Relaxed structures: SrGeO3/BiGaO3 on SrTiO3(001)

Each layer is strained to the substrate's lattice, and an alloy is one ordered cell. In a superlattice, the layers' middles were held while the interfaces relaxed.

A superlattice of the two layers (Bi11Ga11Ge13O72Sr13), relaxed in r2SCAN:
120
Lattice="5.524 0 0 0 5.524 0 0 0 45.3863" pbc="T T T"
Ge 2.703 2.732 0.005
Ga 0.028 5.481 0.004
O 4.012 1.351 0.291
O 4.255 3.984 0.272
O 0.389 0.096 1.926
Bi 5.303 2.49 1.916
O 2.471 2.928 1.916
Bi 2.622 5.209 1.892
O 4.019 1.256 3.47
O 4.424 3.899 3.601
Ga 5.488 0.008 3.847
Ga 2.768 2.749 3.872
O 1.681 4.401 4.091
O 1.22 1.568 4.196
Bi 5.491 3.011 5.73
Bi 2.646 0.229 5.785
O 3.243 2.649 5.786
O 5.078 5.382 5.769
O 1.127 1.618 7.351
O 1.635 4.38 7.351
Ga 0 0 7.687
Ga 2.762 2.762 7.687
O 3.889 1.144 8.023
O 4.397 3.906 8.023
O 0.48 0.124 9.609
Bi 5.487 2.531 9.609
O 2.282 2.886 9.609
Bi 2.799 5.293 9.609
O 3.889 1.144 11.194
O 4.397 3.906 11.194
Ga 0 0 11.53
Ga 2.762 2.762 11.53
O 1.127 1.618 11.866
O 1.635 4.38 11.866
Bi 2.725 0.231 13.452
O 3.242 2.638 13.452
Bi 0.037 2.993 13.452
O 5.044 5.4 13.452
O 1.574 4.358 14.994
O 1.084 1.65 15.081
Ga 2.774 2.771 15.367
Ga 0.004 5.517 15.358
O 3.87 1.148 15.654
O 4.286 3.999 15.751
O 0.35 0.173 17.277
Bi 0.112 2.429 17.345
O 2.316 2.852 17.263
Bi 2.988 5.279 17.269
O 3.967 1.215 18.943
O 4.188 4.064 18.923
Ga 2.808 2.727 19.161
Ga 0.012 5.492 19.235
O 1.172 1.556 19.403
O 1.415 4.186 19.523
Sr 2.786 0.063 21.116
Bi 0.405 2.921 21.098
O 2.759 2.724 21.215
O 5.268 5.426 21.201
O 1.277 1.381 22.874
O 1.361 4.125 22.876
Ge 5.471 0.048 23.01
Ge 2.872 2.79 23.049
O 4.066 1.355 23.191
O 4.117 4.153 23.213
O 0.164 0 24.882
Sr 2.726 0.007 24.911
Sr 0.021 2.77 24.888
O 2.558 2.755 24.884
O 4.137 1.385 26.639
O 4.128 4.144 26.639
Ge 5.516 0.003 26.741
Ge 2.754 2.764 26.747
O 1.37 4.14 26.849
O 1.377 1.38 26.854
Sr 2.766 0 28.611
O 5.37 -0.001 28.602
O 2.907 2.763 28.605
Sr 5.512 2.762 28.609
O 1.381 1.381 30.375
O 1.381 4.143 30.375
Ge 0 0 30.465
Ge 2.762 2.762 30.465
O 4.143 1.381 30.555
O 4.143 4.143 30.555
O 0.138 0 32.33
Sr 2.754 0 32.33
Sr 0.008 2.762 32.33
O 2.624 2.762 32.33
O 4.143 1.381 34.105
O 4.143 4.143 34.105
Ge 0 0 34.195
Ge 2.762 2.762 34.195
O 1.381 1.381 34.285
O 1.381 4.143 34.285
Sr 2.77 0 36.06
O 5.386 0 36.06
O 2.9 2.762 36.06
Sr 5.516 2.762 36.06
O 1.381 1.382 37.824
O 1.38 4.147 37.825
Ge 0.003 0.004 37.925
Ge 2.76 2.767 37.925
O 4.146 1.386 38.019
O 4.144 4.15 38.019
O 0.163 0.006 39.794
Sr 2.753 0.011 39.779
Sr 0.012 2.77 39.781
O 2.601 2.766 39.781
O 4.15 1.403 41.53
O 4.133 4.153 41.521
Ge 2.773 2.779 41.649
Ge 5.513 0.012 41.657
O 1.391 1.395 41.765
O 1.39 4.146 41.768
Sr 2.774 0.044 43.473
O 2.986 2.764 43.523
Sr 5.518 2.785 43.488
O 5.328 5.516 43.491
O 1.303 1.552 45.25
O 1.622 4.292 45.292
